Relaxed structures: Pt2SSe

One point defect at a time was put into Pt2SSe: S vacancy; Se vacancy; Pt vacancy. The perfect cell has 32 atoms. Its lattice was held, and the atoms relaxed.

Pt2SSe (P-4m2), relaxed in rev-vdW-DF2 (CP2K):
{"group": "P-4m2", "cell": {"a": 3.576, "c": 6.386}, "sites": [["Pt", "2g", 0, 0.5, 0.2617], ["S", "1d", 0, 0, 0.5], ["Se", "1a", 0, 0, 0]]}

A neutral S vacancy in Pt2SSe (P-4m2), 32-atom cell, relaxed in r2SCAN (our DFT code):
{"group": "I-42m", "cell": {"a": 10.125, "c": 12.556}, "sites": [["Pt", "8i", 0.1215, 0.1215, 0.3865], ["Pt", "8i", 0.1263, 0.1263, 0.8787], ["Pt", "16j", 0.1224, 0.3719, 0.1212], ["S", "2a", 0, 0, 0], ["S", "4c", 0, 0.5, 0], ["S", "8i", 0.2495, 0.2495, 0.5014], ["Se", "4d", 0, 0.5, 0.25], ["Se", "4e", 0, 0, 0.2555], ["Se", "8i", 0.2448, 0.2448, 0.2528]]}

A neutral S vacancy in Pt2SSe (P-4m2), 32-atom cell, relaxed in PBEsol (our DFT code):
{"group": "I-42m", "cell": {"a": 10.067, "c": 12.472}, "sites": [["Pt", "8i", 0.1197, 0.1197, 0.3889], ["Pt", "8i", 0.1268, 0.1268, 0.8789], ["Pt", "16j", 0.1215, 0.3708, 0.1211], ["S", "2a", 0, 0, 0], ["S", "4c", 0, 0.5, 0], ["S", "8i", 0.2492, 0.2492, 0.5017], ["Se", "4d", 0, 0.5, 0.25], ["Se", "4e", 0, 0, 0.2551], ["Se", "8i", 0.2431, 0.2431, 0.2537]]}

A neutral S vacancy in Pt2SSe (P-4m2), 32-atom cell, relaxed in rev-vdW-DF2 (CP2K):
{"group": "I-42m", "cell": {"a": 10.115, "c": 12.772}, "sites": [["Pt", "8i", 0.1189, 0.1189, 0.3905], ["Pt", "8i", 0.1269, 0.1269, 0.8795], ["Pt", "16j", 0.1212, 0.3706, 0.1207], ["S", "2a", 0, 0, 0], ["S", "4c", 0, 0.5, 0], ["S", "8i", 0.2491, 0.2491, 0.502], ["Se", "4d", 0, 0.5, 0.25], ["Se", "4e", 0, 0, 0.2552], ["Se", "8i", 0.2426, 0.2426, 0.2539]]}

A neutral Se vacancy in Pt2SSe (P-4m2), 32-atom cell, relaxed in r2SCAN (our DFT code):
{"group": "I-42m", "cell": {"a": 10.125, "c": 12.556}, "sites": [["Pt", "8i", 0.1163, 0.1163, 0.1291], ["Pt", "8i", 0.1282, 0.1282, 0.6288], ["Pt", "16j", 0.1232, 0.3728, 0.3684], ["S", "4d", 0, 0.5, 0.25], ["S", "4e", 0, 0, 0.251], ["S", "8i", 0.2445, 0.2445, 0.2466], ["Se", "2b", 0, 0, 0.5], ["Se", "4c", 0, 0.5, 0], ["Se", "8i", 0.2442, 0.2442, 0.9989]]}

A neutral Se vacancy in Pt2SSe (P-4m2), 32-atom cell, relaxed in PBEsol (our DFT code):
{"group": "I-42m", "cell": {"a": 10.067, "c": 12.472}, "sites": [["Pt", "8i", 0.1149, 0.1149, 0.1284], ["Pt", "8i", 0.1287, 0.1287, 0.6289], ["Pt", "16j", 0.1227, 0.3722, 0.3678], ["S", "4d", 0, 0.5, 0.25], ["S", "4e", 0, 0, 0.2521], ["S", "8i", 0.2435, 0.2435, 0.246], ["Se", "2b", 0, 0, 0.5], ["Se", "4c", 0, 0.5, 0], ["Se", "8i", 0.2435, 0.2435, 0.9989]]}

A neutral Se vacancy in Pt2SSe (P-4m2), 32-atom cell, relaxed in rev-vdW-DF2 (CP2K):
{"group": "I-42m", "cell": {"a": 10.115, "c": 12.772}, "sites": [["Pt", "8i", 0.1137, 0.1137, 0.1288], ["Pt", "8i", 0.1289, 0.1289, 0.6289], ["Pt", "16j", 0.1227, 0.372, 0.3673], ["S", "4d", 0, 0.5, 0.25], ["S", "4e", 0, 0, 0.2528], ["S", "8i", 0.2435, 0.2435, 0.2461], ["Se", "2b", 0, 0, 0.5], ["Se", "4c", 0, 0.5, 0], ["Se", "8i", 0.2427, 0.2427, 0.9987]]}

A neutral Pt vacancy in Pt2SSe (P-4m2), 32-atom cell, relaxed in r2SCAN (our DFT code):
{"group": "Fmm2", "cell": {"a": 14.319, "b": 14.319, "c": 12.556}, "sites": [["Pt", "4a", 0, 0, 0.2462], ["Pt", "8b", 0.25, 0.25, 0.2454], ["Pt", "8c", 0, 0.2381, 0.7444], ["Pt", "8d", 0.2495, 0, 0.7447], ["Pt", "16e", 0.1242, 0.1281, 0.0076], ["Pt", "16e", 0.1249, 0.1283, 0.5029], ["S", "8c", 0, 0.1245, 0.6177], ["S", "8c", 0, 0.1287, 0.1287], ["S", "16e", 0.2485, 0.1259, 0.6252], ["Se", "8c", 0, 0.1151, 0.8799], ["Se", "8c", 0, 0.1301, 0.3722], ["Se", "16e", 0.2479, 0.1251, 0.8751]]}

A neutral Pt vacancy in Pt2SSe (P-4m2), 32-atom cell, relaxed in PBEsol (our DFT code):
{"group": "Fmm2", "cell": {"a": 14.236, "b": 14.236, "c": 12.472}, "sites": [["Pt", "4a", 0, 0, 0.2459], ["Pt", "8b", 0.25, 0.25, 0.245], ["Pt", "8c", 0, 0.2375, 0.7443], ["Pt", "8d", 0.2491, 0, 0.2442], ["Pt", "16e", 0.1241, 0.1287, 0.0079], ["Pt", "16e", 0.125, 0.1287, 0.5033], ["S", "8c", 0, 0.1232, 0.6179], ["S", "8c", 0, 0.1292, 0.129], ["S", "16e", 0.2488, 0.1259, 0.6251], ["Se", "8c", 0, 0.1134, 0.8795], ["Se", "8c", 0, 0.1307, 0.3721], ["Se", "16e", 0.248, 0.1251, 0.8751]]}

A neutral Pt vacancy in Pt2SSe (P-4m2), 32-atom cell, relaxed in rev-vdW-DF2 (CP2K):
{"group": "Fmm2", "cell": {"a": 14.305, "b": 14.305, "c": 12.772}, "sites": [["Pt", "4a", 0, 0, 0.2453], ["Pt", "8b", 0.25, 0.25, 0.2445], ["Pt", "8c", 0, 0.2376, 0.7438], ["Pt", "8d", 0.2486, 0, 0.2438], ["Pt", "16e", 0.1239, 0.1296, 0.0076], ["Pt", "16e", 0.1246, 0.1293, 0.5044], ["S", "8c", 0, 0.1201, 0.6203], ["S", "8c", 0, 0.1295, 0.1283], ["S", "16e", 0.2492, 0.126, 0.6249], ["Se", "8c", 0, 0.1119, 0.8778], ["Se", "8c", 0, 0.131, 0.3723], ["Se", "16e", 0.2485, 0.1253, 0.8752]]}
